Relaxed crystal structures

Fe7Al3B8 (P6/mmm), relaxed in r2SCAN:
{"group": "P6/mmm", "cell": {"a": 7.891, "c": 2.863}, "sites": [["Fe", "1a", 0, 0, 0], ["Fe", "6l", 0.2104, 0.4208, 0], ["Al", "3g", 0.5, 0, 0.5], ["B", "6k", 0.2209, 0, 0.5], ["B", "2d", "1/3", "2/3", 0.5]]}
